Relaxed structures from a DFT study of B on Si's site next to interstitial F in Si (Fd-3m)

They can include metastable forms, forms that only their symmetry keeps from distorting, and reference structures, such as a clean host or a free molecule. Many lattices were held, and may come from another functional. Learned potentials proposed many of the starting structures, and made any amorphous part.

A supercell with the defect (1 B, 1 F and 63 Si atoms), relaxed in r2SCAN:
65
Lattice="10.8884 0 0 0 0 10.8885 0 -10.8885 0" pbc="T T T"
Si 0.676 -10.245 0.718
Si 6.121 -10.206 0.682
Si 3.404 -7.476 0.72
Si 8.853 -7.48 0.681
Si 0.672 -4.76 0.688
Si 6.119 -4.748 0.712
Si 3.393 -2.046 0.687
Si 8.85 -2.031 0.672
Si 10.22 -8.835 2.046
Si 7.468 -6.125 2.029
Si 10.239 -3.363 2.05
Si 7.482 -0.676 2.037
Si 4.765 -8.847 2.06
Si 2.053 -6.068 2.074
Si 4.707 -3.419 2.085
Si 2.033 -0.705 2.068
Si 8.799 -4.723 3.339
Si 3.391 -10.209 3.41
Si 8.851 -10.202 3.394
Si 0.689 -7.454 3.4
Si 6.091 -7.453 3.418
Si 6.09 -2.026 3.389
Si 3.219 -4.604 3.542
Si 0.801 -2.125 3.485
Si 10.181 -6.043 4.678
Si 7.459 -3.38 4.742
B 2.013 -3.313 4.675
Si 10.242 -0.691 4.726
Si 2.032 -8.838 4.776
Si 7.487 -8.826 4.763
Si 4.703 -6.054 4.757
Si 4.707 -0.721 4.779
Si 0.572 -4.309 5.667
Si 3.22 -2.179 5.963
Si 0.676 -10.216 6.123
Si 6.129 -10.247 6.108
Si 3.511 -7.578 6.127
Si 8.873 -7.438 6.112
Si 6.115 -4.755 6.118
Si 8.811 -1.988 6.087
F 1.45 -5.426 6.715
Si 4.706 -3.39 7.414
Si 10.194 -3.329 7.412
Si 2.058 -0.713 7.432
Si 4.834 -8.91 7.514
Si 10.218 -8.838 7.47
Si 7.486 -6.112 7.473
Si 7.479 -0.674 7.486
Si 2.363 -6.433 7.792
Si 3.409 -10.249 8.84
Si 8.855 -10.205 8.84
Si 8.872 -4.754 8.801
Si 6.095 -2.053 8.815
Si 0.692 -2.036 8.819
Si 0.679 -7.572 8.935
Si 6.159 -7.494 8.855
Si 3.5 -4.756 8.928
Si 7.505 -8.855 10.216
Si 10.216 -6.112 10.202
Si 2.032 -3.41 10.204
Si 7.487 -3.404 10.188
Si 4.768 -0.698 10.212
Si 10.221 -0.682 10.196
Si 2.065 -8.908 10.269
Si 4.821 -6.151 10.26

A supercell with the defect (1 B, 1 F and 63 Si atoms), relaxed in HSE06:
65
Lattice="10.8884 0 0 0 0 10.8885 0 -10.8885 0" pbc="T T T"
Si 0.676 -10.247 0.72
Si 6.121 -10.205 0.681
Si 3.404 -7.476 0.72
Si 8.853 -7.48 0.68
Si 0.672 -4.76 0.688
Si 6.12 -4.747 0.713
Si 3.394 -2.046 0.687
Si 8.851 -2.031 0.673
Si 10.22 -8.835 2.045
Si 7.468 -6.125 2.029
Si 7.483 -0.675 2.036
Si 4.766 -8.846 2.058
Si 2.054 -6.067 2.074
Si 4.707 -3.418 2.085
Si 10.24 -3.363 2.051
Si 2.034 -0.707 2.07
Si 8.799 -4.723 3.339
Si 3.392 -10.21 3.409
Si 8.852 -10.203 3.394
Si 0.689 -7.455 3.399
Si 6.092 -7.453 3.418
Si 6.089 -2.026 3.388
Si 3.219 -4.602 3.542
Si 0.804 -2.129 3.488
Si 10.18 -6.043 4.676
Si 7.459 -3.38 4.741
B 2.015 -3.316 4.677
Si 10.244 -0.693 4.725
Si 2.033 -8.838 4.774
Si 7.488 -8.827 4.763
Si 4.704 -6.053 4.755
Si 4.707 -0.721 4.779
Si 0.571 -4.31 5.669
Si 3.219 -2.18 5.961
Si 0.676 -10.216 6.123
Si 6.128 -10.247 6.107
Si 3.512 -7.578 6.125
Si 8.872 -7.438 6.112
Si 6.114 -4.755 6.117
Si 8.809 -1.987 6.086
F 1.44 -5.427 6.727
Si 4.706 -3.388 7.412
Si 10.191 -3.325 7.412
Si 2.059 -0.714 7.43
Si 4.833 -8.909 7.513
Si 10.218 -8.838 7.469
Si 7.486 -6.111 7.472
Si 7.478 -0.673 7.486
Si 2.364 -6.435 7.795
Si 3.408 -10.248 8.839
Si 8.855 -10.205 8.839
Si 8.871 -4.754 8.801
Si 6.095 -2.053 8.815
Si 0.692 -2.035 8.819
Si 0.678 -7.577 8.938
Si 6.158 -7.493 8.854
Si 3.502 -4.755 8.93
Si 7.506 -8.853 10.214
Si 10.216 -6.111 10.201
Si 2.033 -3.409 10.204
Si 7.488 -3.403 10.187
Si 4.769 -0.697 10.211
Si 10.22 -0.682 10.195
Si 2.066 -8.91 10.27
Si 4.823 -6.151 10.261

A supercell with the defect (1 B, 1 F and 63 Si atoms), relaxed in PBEsol:
65
Lattice="10.8884 0 0 0 0 10.8885 0 -10.8885 0" pbc="T T T"
Si 0.674 -10.249 0.73
Si 6.122 -10.204 0.683
Si 3.403 -7.472 0.72
Si 8.856 -7.483 0.685
Si 0.669 -4.757 0.692
Si 6.105 -4.748 0.699
Si 3.394 -2.045 0.695
Si 8.851 -2.026 0.672
Si 7.453 -6.129 2.015
Si 7.483 -0.674 2.039
Si 4.765 -8.844 2.06
Si 10.225 -8.832 2.056
Si 2.055 -6.062 2.077
Si 4.705 -3.424 2.09
Si 10.242 -3.354 2.054
Si 2.031 -0.708 2.08
Si 8.776 -4.711 3.315
Si 3.386 -10.2 3.413
Si 8.854 -10.203 3.398
Si 6.09 -7.451 3.421
Si 0.688 -7.442 3.407
Si 6.086 -2.022 3.389
Si 0.808 -2.134 3.501
Si 3.214 -4.598 3.551
Si 10.16 -6.022 4.657
Si 7.457 -3.375 4.742
B 2.025 -3.315 4.684
Si 10.249 -0.694 4.728
Si 2.032 -8.827 4.784
Si 7.492 -8.823 4.765
Si 4.702 -6.05 4.757
Si 4.703 -0.716 4.781
Si 0.57 -4.302 5.659
Si 3.218 -2.18 5.958
Si 6.141 -10.256 6.105
Si 0.678 -10.214 6.127
Si 3.533 -7.587 6.133
Si 8.88 -7.429 6.106
Si 6.117 -4.754 6.117
Si 8.826 -2 6.089
F 1.391 -5.56 6.635
Si 4.711 -3.377 7.405
Si 10.213 -3.338 7.425
Si 2.064 -0.712 7.43
Si 4.852 -8.922 7.521
Si 10.223 -8.83 7.47
Si 7.489 -6.111 7.471
Si 7.491 -0.681 7.487
Si 2.37 -6.444 7.801
Si 3.411 -10.248 8.843
Si 8.857 -10.197 8.836
Si 8.874 -4.755 8.804
Si 6.099 -2.051 8.816
Si 0.695 -2.025 8.826
Si 6.162 -7.49 8.854
Si 3.482 -4.73 8.908
Si 0.682 -7.579 8.951
Si 7.506 -8.852 10.218
Si 4.801 -6.147 10.238
Si 10.215 -6.112 10.207
Si 2.026 -3.399 10.212
Si 7.488 -3.404 10.189
Si 4.77 -0.699 10.216
Si 10.218 -0.673 10.196
Si 2.069 -8.916 10.281

A supercell with the defect (1 B, 1 F and 63 Si atoms), relaxed in RPBE:
65
Lattice="10.8884 0 0 0 0 10.8885 0 -10.8885 0" pbc="T T T"
Si 0.673 -10.254 0.729
Si 6.123 -10.204 0.681
Si 3.407 -7.476 0.721
Si 8.856 -7.479 0.678
Si 0.674 -4.76 0.689
Si 6.115 -4.745 0.706
Si 3.393 -2.047 0.688
Si 8.852 -2.029 0.67
Si 10.222 -8.833 2.048
Si 7.461 -6.128 2.02
Si 7.484 -0.675 2.037
Si 4.768 -8.847 2.061
Si 2.057 -6.066 2.074
Si 4.706 -3.421 2.085
Si 10.242 -3.359 2.05
Si 2.033 -0.712 2.078
Si 8.786 -4.715 3.324
Si 3.389 -10.206 3.411
Si 8.854 -10.202 3.394
Si 6.095 -7.453 3.42
Si 0.689 -7.449 3.4
Si 6.086 -2.022 3.386
Si 3.221 -4.602 3.545
Si 0.805 -2.136 3.497
Si 10.169 -6.033 4.661
Si 7.456 -3.376 4.739
B 2.027 -3.32 4.682
Si 10.247 -0.692 4.725
Si 2.031 -8.833 4.777
Si 7.493 -8.825 4.765
Si 4.707 -6.05 4.753
Si 4.704 -0.718 4.781
Si 0.559 -4.295 5.652
Si 3.221 -2.18 5.962
Si 0.678 -10.215 6.125
Si 6.13 -10.245 6.105
Si 3.519 -7.576 6.122
Si 8.88 -7.432 6.108
Si 6.118 -4.753 6.117
Si 8.807 -1.981 6.083
F 1.355 -5.495 6.735
Si 4.71 -3.382 7.409
Si 10.191 -3.319 7.409
Si 2.063 -0.713 7.43
Si 4.836 -8.909 7.516
Si 10.224 -8.832 7.471
Si 7.49 -6.11 7.47
Si 7.478 -0.669 7.487
Si 2.376 -6.451 7.811
Si 3.412 -10.249 8.841
Si 8.858 -10.199 8.836
Si 8.879 -4.753 8.798
Si 6.1 -2.053 8.816
Si 0.693 -2.032 8.817
Si 6.162 -7.49 8.852
Si 3.499 -4.744 8.92
Si 0.687 -7.59 8.956
Si 7.507 -8.853 10.214
Si 10.221 -6.112 10.2
Si 2.03 -3.407 10.203
Si 7.492 -3.406 10.186
Si 4.772 -0.7 10.214
Si 10.22 -0.68 10.193
Si 2.072 -8.924 10.286
Si 4.816 -6.151 10.252
